Relaxed structures from a DFT study of randomly placed Ni atoms on Al sites in NiAl (Pm-3m); 11.8 per 100 lattice sites, or 24% of the Al sites

They can include metastable forms, forms that only their symmetry keeps from distorting, and reference structures, such as a clean host or a free molecule. Many lattices were held, and may come from another functional. Learned potentials proposed many of the starting structures, and made any amorphous part.

A periodic cell (81 Al and 131 Ni atoms), relaxed in PBEsol with the lattice free:
212
Lattice="0.0013 -11.6211 5.5782 2.7966 -5.8201 -11.1752 13.9513 2.9038 2.7891" pbc="T T T"
Al 4.188 -7.292 -9.723
Ni 5.56 -8.755 -8.357
Ni 2.768 -5.83 -8.415
Ni 5.59 -5.826 -8.365
Ni 8.351 -5.841 -8.355
Ni 11.192 -5.842 -8.395
Ni 2.772 -8.674 -8.335
Al 15.362 -4.415 -7.083
Al 4.125 -13.106 -6.994
Al 7.026 -10.206 -6.992
Ni 9.785 -10.138 -6.993
Al 9.763 -7.32 -7.047
Al 12.698 -7.257 -6.966
Al 9.777 -4.395 -6.966
Al 12.596 -4.392 -6.993
Al 4.1 -10.182 -6.927
Al 6.873 -7.275 -6.878
Ni 4.169 -7.206 -6.909
Al 4.114 -4.429 -6.908
Al 6.996 -4.362 -6.918
Ni 2.811 -14.559 -5.572
Ni 5.595 -14.495 -5.566
Ni 2.777 -11.72 -5.605
Ni 5.584 -11.678 -5.584
Ni 11.149 -11.655 -5.631
Ni 8.386 -11.605 -5.578
Ni 5.543 -8.808 -5.613
Ni 8.377 -8.76 -5.59
Ni 13.994 -8.773 -5.567
Ni 2.795 -8.744 -5.58
Ni 11.17 -8.633 -5.583
Ni 11.18 -5.852 -5.573
Ni 8.37 -5.826 -5.581
Ni 5.548 -2.992 -5.601
Ni 14.01 -2.96 -5.585
Ni 2.785 -2.908 -5.555
Ni 8.377 -2.865 -5.592
Ni 11.184 -2.939 -5.58
Ni 14.05 -5.761 -5.539
Ni 2.728 -5.715 -5.474
Ni 5.605 -5.731 -5.518
Al 4.179 -7.27 -4.306
Al 4.205 -16.001 -4.193
Al 6.975 -15.971 -4.151
Al 7.069 -13.092 -4.178
Ni 9.773 -13.084 -4.189
Al 12.472 -13.021 -4.188
Ni 4.163 -10.235 -4.205
Al 9.855 -10.219 -4.214
Ni 12.552 -10.193 -4.201
Ni 15.347 -10.221 -4.19
Al 6.914 -10.146 -4.199
Ni 6.962 -7.304 -4.226
Al 9.702 -7.273 -4.214
Al 12.662 -7.334 -4.192
Ni 15.377 -7.321 -4.208
Al 12.6 -4.371 -4.192
Ni 6.965 -4.294 -4.169
Al 9.696 -4.29 -4.187
Ni 9.779 -1.46 -4.191
Al 12.581 -1.456 -4.188
Ni 15.356 -1.432 -4.177
Al 4.135 -13.039 -4.114
Ni 1.395 -4.266 -4.127
Ni 4.17 -4.324 -4.127
Al 15.448 -4.309 -4.08
Ni 2.785 -5.837 -2.861
Ni 5.563 -5.847 -2.888
Ni 2.887 -14.58 -2.773
Ni 11.165 -14.575 -2.793
Ni 5.57 -14.543 -2.77
Ni 8.388 -14.539 -2.75
Ni 16.737 -14.497 -2.791
Ni 13.971 -14.448 -2.784
Ni 5.634 -11.654 -2.802
Ni 13.962 -11.658 -2.812
Ni 2.745 -11.621 -2.776
Ni 8.367 -11.621 -2.802
Ni 11.136 -11.646 -2.757
Ni 8.395 -8.769 -2.843
Ni 14.005 -8.788 -2.8
Ni 2.817 -8.723 -2.827
Ni 5.536 -8.716 -2.823
Ni 11.145 -8.691 -2.827
Ni 13.99 -5.85 -2.824
Ni 8.367 -5.813 -2.842
Ni 11.164 -5.829 -2.838
Ni 5.551 -2.869 -2.784
Ni 11.218 -2.917 -2.803
Ni 2.842 -2.82 -2.763
Ni 8.328 -2.829 -2.786
Ni 13.985 -2.846 -2.773
Al 4.193 -10.222 -1.498
Al 12.549 -10.178 -1.482
Al 1.406 -7.277 -1.49
Al 6.969 -7.272 -1.515
Al 15.426 -7.308 -1.485
Al 1.401 -4.352 -1.517
Ni 4.176 -4.381 -1.478
Al 6.905 -4.363 -1.525
Al 9.785 -1.457 -1.471
Ni 4.199 -13.069 -1.366
Al 12.568 -13.093 -1.395
Al 9.766 -13.046 -1.382
Al 1.401 -10.175 -1.408
Al 7.054 -10.172 -1.405
Ni 9.757 -10.183 -1.393
Ni 15.371 -10.231 -1.4
Al 9.75 -7.296 -1.428
Al 12.583 -7.296 -1.439
Al 4.189 -7.18 -1.438
Al 9.748 -4.355 -1.441
Al 12.646 -4.381 -1.448
Ni 15.356 -4.384 -1.431
Al 1.413 -1.421 -1.361
Ni 4.223 -1.444 -1.351
Al 6.879 -1.382 -1.382
Al 6.881 -13.082 -1.311
Al 15.354 -12.997 -1.308
Al 12.659 -1.426 -1.318
Ni 2.813 -8.693 -0.056
Ni 5.578 -8.72 -0.06
Ni 8.342 -2.914 -0.056
Ni 11.169 -2.944 -0.07
Ni 8.345 -11.662 0.015
Ni 2.792 -11.623 -0.006
Ni 11.205 -11.631 -0.014
Ni 13.907 -11.59 0.005
Ni 5.574 -11.518 -0.008
Ni 8.357 -8.693 -0.004
Ni 11.162 -8.707 -0.029
Ni 13.982 -8.728 -0.032
Ni 13.978 -5.871 -0.047
Ni 2.744 -5.794 -0.027
Ni 5.608 -5.783 -0.014
Ni 8.33 -5.782 -0.041
Ni 11.172 -5.811 -0.05
Ni 5.583 -2.986 -0.036
Ni 13.988 -2.957 -0.044
Ni 2.768 -2.936 -0.018
Ni 2.807 0.006 0.034
Ni 8.389 -0.044 0.027
Ni 11.153 -0.027 -0.018
Ni 5.586 0.058 0.062
Ni 13.92 0.101 0.067
Al 4.263 -13.102 1.332
Al 9.759 -10.223 1.314
Al 15.431 -10.245 1.323
Al 4.155 -4.368 1.336
Al 4.243 -1.478 1.327
Al 1.408 -13.125 1.408
Ni 6.919 -13.105 1.356
Al 1.412 -10.181 1.384
Al 4.178 -10.134 1.375
Al 12.564 -10.15 1.38
Al 1.399 -7.263 1.375
Al 6.967 -7.256 1.358
Al 12.559 -7.277 1.369
Al 4.19 -7.242 1.381
Al 9.76 -7.236 1.382
Al 9.759 -4.356 1.378
Al 1.282 -4.341 1.392
Al 12.566 -4.329 1.352
Ni 6.949 -1.494 1.389
Al 9.789 -1.494 1.365
Ni 12.583 -1.502 1.352
Al 6.994 1.44 1.374
Al 9.861 1.449 1.411
Ni 12.517 1.486 1.412
Al 6.97 -10.198 1.453
Al 6.973 -4.271 1.472
Ni 8.362 -11.681 2.739
Ni 5.538 -11.617 2.74
Ni 11.212 -0.065 2.737
Ni 13.947 -0.02 2.721
Ni 2.83 -11.634 2.778
Ni 11.187 -11.599 2.792
Ni 13.954 -11.581 2.774
Ni 13.979 -8.759 2.779
Ni 2.804 -8.716 2.799
Ni 5.585 -8.684 2.802
Ni 8.365 -8.696 2.759
Ni 11.129 -8.75 2.768
Ni -0.001 -5.836 2.801
Ni 2.751 -5.781 2.793
Ni 5.597 -5.825 2.78
Ni 8.353 -5.817 2.793
Ni 11.171 -5.768 2.787
Ni 13.946 -5.797 2.762
Ni 5.491 -2.884 2.814
Ni 8.44 -2.867 2.804
Ni 11.188 -2.942 2.786
Ni 13.952 -2.934 2.754
Al 1.427 -10.165 4.198
Al 4.257 -10.209 4.195
Ni 6.996 -10.208 4.166
Al 9.674 -10.196 4.175
Al 12.53 -10.151 4.242
Al 4.182 -7.251 4.192
Al 6.974 -7.279 4.247
Al 9.767 -7.262 4.172
Al 12.552 -7.272 4.155
Al 12.562 -4.337 4.243
Ni 12.575 -1.457 4.213
Al 9.702 -4.34 4.257
Ni 5.588 -8.745 5.589
Ni 8.387 -8.735 5.604
Ni 11.131 -8.665 5.583
Ni 13.964 -8.699 5.589
Ni 13.965 -5.858 5.552
Ni 11.148 -5.832 5.578
Al 12.558 -7.243 6.975

A periodic cell (81 Al and 131 Ni atoms), relaxed in PBEsol with the lattice free:
212
Lattice="-3.0381 5.4594 -10.9534 3.0408 -10.9195 -5.4777 -15.1844 -2.7252 0.0005" pbc="T T T"
Al -4.599 -6.725 -15.199
Al -7.608 -6.826 -15.092
Ni -4.499 -4.176 -15.117
Al -1.521 -4.119 -15.068
Al -13.678 -6.767 -15.039
Al -10.616 -6.821 -14.931
Ni -6.134 -5.422 -13.752
Ni -5.959 -2.798 -13.784
Ni -9.049 -8.248 -13.715
Ni -12.208 -8.142 -13.657
Ni -3.026 -5.5 -13.718
Ni -15.264 -5.445 -13.68
Ni -8.989 -5.431 -13.663
Ni -15.295 -2.756 -13.698
Ni -3.048 -2.8 -13.709
Ni -9.065 -2.661 -13.655
Ni -12.181 -5.402 -13.637
Ni 0.059 -5.446 -13.648
Ni -12.175 -2.758 -13.632
Al -7.578 -6.853 -12.359
Al -7.519 -3.973 -12.353
Ni -7.442 -1.35 -12.353
Al -4.506 1.509 -12.414
Al -13.656 -9.556 -12.306
Al -10.646 -9.456 -12.327
Ni -1.503 -6.855 -12.3
Ni -10.577 -6.779 -12.336
Al -13.692 -6.679 -12.289
Al -4.592 -6.731 -12.332
Ni -4.55 -4.161 -12.349
Al -1.569 -4.216 -12.294
Ni -13.741 -4.089 -12.254
Ni -10.575 -4.058 -12.335
Al -13.725 -1.503 -12.294
Al -16.705 -1.371 -12.316
Ni -10.682 -1.361 -12.34
Al -4.562 -1.442 -12.345
Al -1.586 -1.383 -12.322
Al -7.54 1.392 -12.323
Ni -9.024 -8.24 -10.994
Ni -6.17 -8.22 -10.981
Ni -12.2 -8.117 -10.961
Ni -12.089 -5.398 -11.009
Ni -8.997 -5.431 -11.032
Ni -12.135 -2.761 -10.978
Ni -9.065 -2.648 -11.03
Ni -12.244 -0.023 -10.975
Ni -9.083 -0.007 -11.023
Ni -3.09 0.014 -10.954
Ni -5.942 0.063 -11.006
Ni -12.187 2.717 -10.975
Ni -9.178 2.717 -11.026
Ni -6.051 2.796 -10.969
Ni -3.135 -8.181 -10.929
Ni 0.15 -8.226 -10.945
Ni -6.149 -5.473 -10.939
Ni -3.052 -5.537 -10.89
Ni -15.332 -5.431 -10.913
Ni 0.063 -5.438 -10.927
Ni -15.304 -2.814 -10.893
Ni -6.008 -2.761 -10.94
Ni -3.032 -2.771 -10.938
Ni -15.192 -0.026 -10.949
Ni -18.147 2.724 -10.948
Ni -15.169 2.769 -10.935
Ni -2.959 2.757 -10.929
Al -1.478 -6.946 -9.676
Al -10.566 -6.815 -9.71
Al -10.534 -4.067 -9.72
Al -7.509 -1.343 -9.706
Al -7.606 -9.682 -9.619
Al -13.611 -9.516 -9.583
Al -7.628 -6.824 -9.568
Al -13.641 -6.649 -9.58
Al -4.567 -4.154 -9.636
Ni -13.634 -4.1 -9.602
Al -7.606 -4.08 -9.56
Ni -13.699 -1.488 -9.605
Al -10.634 -1.353 -9.642
Al -4.574 -1.367 -9.564
Al -13.697 1.301 -9.587
Al -10.625 1.335 -9.648
Al -1.506 1.334 -9.556
Al -16.658 1.38 -9.571
Al -7.571 1.393 -9.625
Al -4.559 1.416 -9.566
Al -10.635 -9.539 -9.542
Ni -4.631 -9.512 -9.54
Al -4.632 -6.938 -9.544
Al -1.548 -4.128 -9.528
Al -1.638 -1.384 -9.458
Al -4.5 4.09 -9.537
Ni -12.048 -2.772 -8.324
Ni -12.192 -0.037 -8.268
Ni -9.031 -0.033 -8.283
Ni -9.098 2.721 -8.261
Ni -12.139 -10.908 -8.212
Ni -9.15 -10.909 -8.225
Ni -6.091 -10.888 -8.195
Ni -9.089 -8.196 -8.228
Ni -6.217 -8.215 -8.188
Ni -3.01 -8.222 -8.201
Ni 0.088 -8.213 -8.233
Ni -12.126 -8.126 -8.225
Ni -6.094 -5.489 -8.168
Ni -3.051 -5.512 -8.196
Ni -11.936 -5.414 -8.246
Ni -9.173 -5.436 -8.173
Ni 0.021 -5.416 -8.219
Ni -15.191 -2.839 -8.239
Ni -6.083 -2.755 -8.194
Ni -3.151 -2.771 -8.162
Ni -9.064 -2.69 -8.23
Ni -0.034 -2.693 -8.194
Ni -15.183 -0.028 -8.194
Ni -6.071 0.056 -8.185
Ni -2.959 2.713 -8.175
Ni -6.172 2.788 -8.218
Ni -3.165 0.036 -8.15
Al -13.632 -1.502 -6.985
Al -1.474 -9.686 -6.89
Al 1.593 -9.643 -6.858
Al -13.646 -9.535 -6.871
Al -1.474 -6.827 -6.891
Al -13.597 -6.676 -6.89
Ni -13.554 -4.1 -6.92
Al -10.625 1.202 -6.892
Al -10.61 -12.18 -6.816
Al -7.645 -9.554 -6.817
Ni -10.614 -9.524 -6.791
Ni -4.635 -9.491 -6.837
Al -4.577 -6.956 -6.801
Al -7.642 -6.783 -6.791
Al -4.596 -4.14 -6.827
Al -10.616 -3.971 -6.77
Ni -10.624 -1.367 -6.843
Al -7.575 -1.364 -6.838
Ni -1.59 -1.382 -6.821
Al -4.608 -1.326 -6.787
Al -1.477 1.217 -6.845
Al -7.634 1.384 -6.783
Al -10.594 -6.93 -6.739
Al -7.603 -4.1 -6.708
Al -1.552 -3.974 -6.733
Al -4.58 1.504 -6.726
Ni 0.111 -10.976 -5.518
Ni -12.184 -10.889 -5.469
Ni -6.168 -10.923 -5.458
Ni -3.116 -10.882 -5.53
Ni -12.261 -8.191 -5.487
Ni -2.928 -8.22 -5.507
Ni 0.024 -8.238 -5.539
Ni -3.055 -5.479 -5.484
Ni -12.054 -5.438 -5.479
Ni 0.05 -5.401 -5.524
Ni -15.131 -2.818 -5.523
Ni -12.154 -2.681 -5.487
Ni 0.093 -2.66 -5.544
Ni -15.138 -0.022 -5.508
Ni -12.279 -0.043 -5.531
Ni -9.083 -0.041 -5.481
Ni -9.033 -10.896 -5.395
Ni -8.993 -8.194 -5.376
Ni -6.207 -8.155 -5.397
Ni -6.014 -5.499 -5.407
Ni -9.198 -5.441 -5.409
Ni -9.092 -2.686 -5.41
Ni -6.044 -2.718 -5.401
Ni -3.2 -2.685 -5.427
Ni -3.057 -0.007 -5.436
Ni -6.122 0.062 -5.423
Al -4.568 -9.515 -4.22
Al -1.463 -6.815 -4.16
Ni -13.577 -4.094 -4.171
Ni -1.494 -4.008 -4.159
Al -1.475 -1.476 -4.153
Al -10.656 -9.457 -4.099
Ni -10.669 -6.895 -4.112
Al 1.451 -6.836 -4.118
Al -13.646 -6.731 -4.14
Ni -7.61 -4.14 -4.066
Al -4.545 -4.085 -4.063
Ni -10.682 -4.005 -4.097
Al -13.681 -1.439 -4.132
Ni -10.662 -1.361 -4.138
Al -7.61 -1.345 -4.082
Al -1.463 1.315 -4.126
Ni -4.535 1.367 -4.076
Al -4.474 -6.843 -4.017
Al -7.647 -6.707 -3.951
Al -4.619 -1.223 -3.962
Al -7.554 -9.537 -3.929
Ni -9.311 -5.485 -2.75
Ni -2.921 -5.406 -2.767
Ni -0.015 -5.43 -2.771
Ni -15.146 -2.761 -2.768
Ni -9.103 -2.713 -2.754
Ni 0.098 -2.707 -2.773
Ni -2.914 -0.04 -2.753
Ni -12.111 -5.496 -2.744
Ni -5.975 -5.477 -2.694
Ni -12.193 -2.679 -2.739
Ni -6.115 -2.742 -2.704
Ni -3.068 -2.667 -2.74
Ni -6.197 0.095 -2.726
Al -7.664 -4.234 -1.49
Al -10.647 -1.358 -1.453
Al -13.633 -4.083 -1.442
Al -10.683 -4.076 -1.439
Ni -1.436 -1.395 -1.393
Al -7.624 -1.304 -1.375
Ni -4.589 -1.316 -1.392

A periodic cell (81 Al and 131 Ni atoms), relaxed in PBEsol with the lattice free:
212
Lattice="-0.0023 -5.4535 10.9457 -9.1347 8.1813 5.4752 -12.1749 -8.1791 -2.7335" pbc="T T T"
Al -10.641 -6.724 -1.444
Ni -13.628 -6.789 -1.325
Ni -12.06 -8.168 0.013
Ni -15.215 -5.502 0.012
Ni -12.116 -5.416 -0.018
Ni -9.098 -5.403 0.044
Ni -6.085 -2.681 -0.001
Ni -9.064 -2.733 0.063
Al -13.691 -4.115 1.279
Al -4.577 -4.063 1.337
Ni -4.52 1.334 1.334
Al -13.615 -6.813 1.37
Ni -10.667 -4.058 1.41
Al -10.688 -1.485 1.407
Al -1.484 -1.406 1.364
Al -13.689 -1.34 1.353
Al -7.638 -1.243 1.393
Al -4.568 -1.217 1.358
Al -10.628 -6.703 1.452
Al -16.726 -4.12 1.462
Al -7.583 -4.053 1.489
Ni -12.083 -8.199 2.739
Ni -6.018 -5.455 2.732
Ni -18.303 -2.768 2.719
Ni -15.136 -2.736 2.735
Ni -6.012 -2.651 2.722
Ni -3.092 -2.704 2.716
Ni -15.276 0.009 2.728
Ni -2.969 0.025 2.735
Ni -6.107 0.069 2.741
Ni -6.005 2.702 2.723
Ni -9.157 -8.181 2.757
Ni -15.177 -5.512 2.754
Ni -12.189 -5.408 2.761
Ni -9.138 -5.362 2.801
Ni -12.302 -2.741 2.761
Ni -9.109 -2.722 2.787
Ni -18.257 -0.028 2.752
Ni -12.111 0.015 2.751
Ni -9.228 -0.025 2.8
Ni -9.236 2.786 2.765
Al -7.657 1.464 4.012
Al -13.723 4.015 4.018
Al -10.641 -9.631 4.104
Al -13.656 -9.471 4.115
Ni -13.611 -6.846 4.112
Ni -10.654 -6.752 4.102
Al -7.626 -6.704 4.114
Al -13.722 -4.177 4.117
Ni -16.712 -4.138 4.096
Ni -7.531 -4.068 4.123
Al -4.601 -4.059 4.124
Ni -10.701 -4.035 4.098
Al -16.765 -1.492 4.092
Al -19.783 -1.382 4.102
Al -7.57 -1.406 4.11
Al -1.498 -1.366 4.099
Al -4.526 -1.308 4.107
Al -13.715 -1.227 4.098
Al -16.756 1.352 4.13
Ni -13.725 1.374 4.104
Al -4.545 1.356 4.122
Ni -7.592 4.027 4.071
Ni -10.694 4.136 4.146
Al -10.694 -1.466 4.212
Al -10.69 1.435 4.158
Ni -9.162 -5.378 5.434
Ni -6.152 0.022 5.447
Ni -12.208 -10.938 5.477
Ni -15.206 -8.194 5.48
Ni -12.076 -8.223 5.478
Ni -9.138 -8.187 5.45
Ni -15.194 -5.51 5.451
Ni -12.168 -5.423 5.476
Ni -5.993 -5.448 5.516
Ni -18.285 -2.762 5.459
Ni -15.145 -2.734 5.459
Ni -12.351 -2.713 5.474
Ni -9.072 -2.706 5.457
Ni -6.002 -2.687 5.526
Ni -3.03 -2.726 5.484
Ni -18.311 0.009 5.486
Ni -15.325 -0.016 5.465
Ni -12.153 0.028 5.494
Ni -9.115 0.011 5.472
Ni -2.993 0.037 5.479
Ni -6.092 2.704 5.482
Ni -15.299 2.764 5.468
Ni -12.189 2.758 5.482
Ni -9.157 2.756 5.485
Ni -9.078 5.388 5.466
Ni -12.288 5.466 5.456
Ni -9.114 8.139 5.491
Al -16.754 -6.851 6.749
Al -16.733 -4.118 6.708
Al -10.684 -3.954 6.726
Al -13.758 1.366 6.714
Al -13.653 -6.834 6.761
Al -10.632 -6.795 6.763
Al -7.638 -6.774 6.83
Al -7.603 -4.075 6.755
Al -1.5 -4.102 6.82
Al -16.763 -1.371 6.838
Ni -10.67 -1.348 6.834
Al -4.55 -1.266 6.844
Al -7.595 1.363 6.814
Ni -4.585 1.363 6.835
Ni -10.688 4.093 6.825
Al -7.605 4.069 6.838
Al -10.636 -9.645 6.923
Al -13.679 -9.533 6.917
Al -4.588 -6.881 6.865
Al -13.714 -4.129 6.948
Al -19.777 -1.467 6.855
Al -13.733 -1.362 6.859
Al -7.635 -1.375 6.905
Al -16.78 1.389 6.883
Al -4.527 -4.087 6.992
Al -10.66 1.374 6.959
Ni -9.041 -10.905 8.213
Ni -15.26 -8.179 8.195
Ni -12.153 -8.18 8.213
Ni -9.099 -8.163 8.172
Ni -6.122 -8.146 8.234
Ni -18.212 -5.454 8.171
Ni -15.281 -5.494 8.193
Ni -12.102 -5.471 8.198
Ni -2.924 -5.47 8.236
Ni -9.158 -5.399 8.194
Ni -6.196 -5.388 8.245
Ni -18.198 -2.789 8.186
Ni -15.285 -2.758 8.21
Ni -12.191 -2.701 8.215
Ni -9.157 -2.724 8.2
Ni -6.114 -2.744 8.221
Ni -2.94 -2.728 8.227
Ni -15.222 0.003 8.226
Ni -12.304 -0.01 8.193
Ni -9.062 0.016 8.204
Ni -6.123 -0.04 8.234
Ni -12.316 2.72 8.172
Ni -9.071 2.722 8.196
Ni -6.124 2.708 8.178
Ni -9.132 5.413 8.211
Ni -12.195 -10.866 8.263
Ni -19.796 -4.096 9.545
Al -10.706 -4.072 9.55
Al -10.652 -1.235 9.471
Ni -10.687 1.366 9.544
Al -10.697 3.979 9.457
Ni -13.726 -9.569 9.582
Ni -10.599 -9.528 9.596
Al -7.651 -9.512 9.593
Al -10.62 -6.914 9.581
Al -16.782 -6.842 9.572
Al -13.694 -6.812 9.554
Al -7.642 -6.77 9.599
Al -4.59 -6.668 9.592
Al -16.742 -4.123 9.565
Ni -13.689 -4.096 9.584
Ni -4.527 -4.108 9.61
Al -4.558 -1.48 9.57
Al -16.771 -1.361 9.567
Ni -7.619 -1.401 9.627
Al -13.682 1.341 9.579
Al -7.62 1.358 9.588
Ni -7.601 4.072 9.602
Al -1.453 -4.102 9.669
Al -7.678 -3.96 9.683
Al -13.738 -1.479 9.681
Ni -15.258 -8.184 10.936
Ni -12.195 -8.207 10.911
Ni -15.23 -5.455 10.947
Ni -9.217 -5.454 10.945
Ni -18.282 -5.442 10.941
Ni -18.249 -2.766 10.938
Ni -15.315 -2.773 10.949
Ni -12.078 -2.705 10.944
Ni -9.302 -2.653 10.936
Ni -15.273 0.019 10.927
Ni -12.2 -0.018 10.941
Ni -6.059 -0.048 10.941
Ni -9.142 2.741 10.909
Ni -9.204 5.395 10.913
Ni -12.128 -5.466 10.951
Ni -2.938 -5.454 10.961
Ni -6.158 -5.363 10.958
Ni -6.04 -2.767 10.976
Ni -2.998 -2.78 10.96
Ni -9.124 -0.01 10.961
Ni -12.25 2.736 10.968
Al -10.645 1.363 12.229
Al -16.75 -6.84 12.309
Ni -19.797 -4.076 12.331
Al -16.802 -4.117 12.316
Al -10.614 -4.09 12.334
Al -13.692 -4.002 12.306
Ni -7.7 -4.032 12.334
Al -7.612 -1.48 12.298
Al -4.5 -1.46 12.316
Al -16.717 -1.352 12.295
Ni -13.734 -1.398 12.31
Al -7.604 1.421 12.301
Al -10.739 -1.319 12.408
Ni -15.32 -2.744 13.684
Ni -12.159 -2.746 13.692
Ni -6.07 -0.056 13.669
Ni -12.255 0.033 13.71
Ni -9.076 -0.029 13.653
Ni -9.163 2.728 13.693
Al -10.623 1.237 15.048
Al -7.606 1.35 15.041
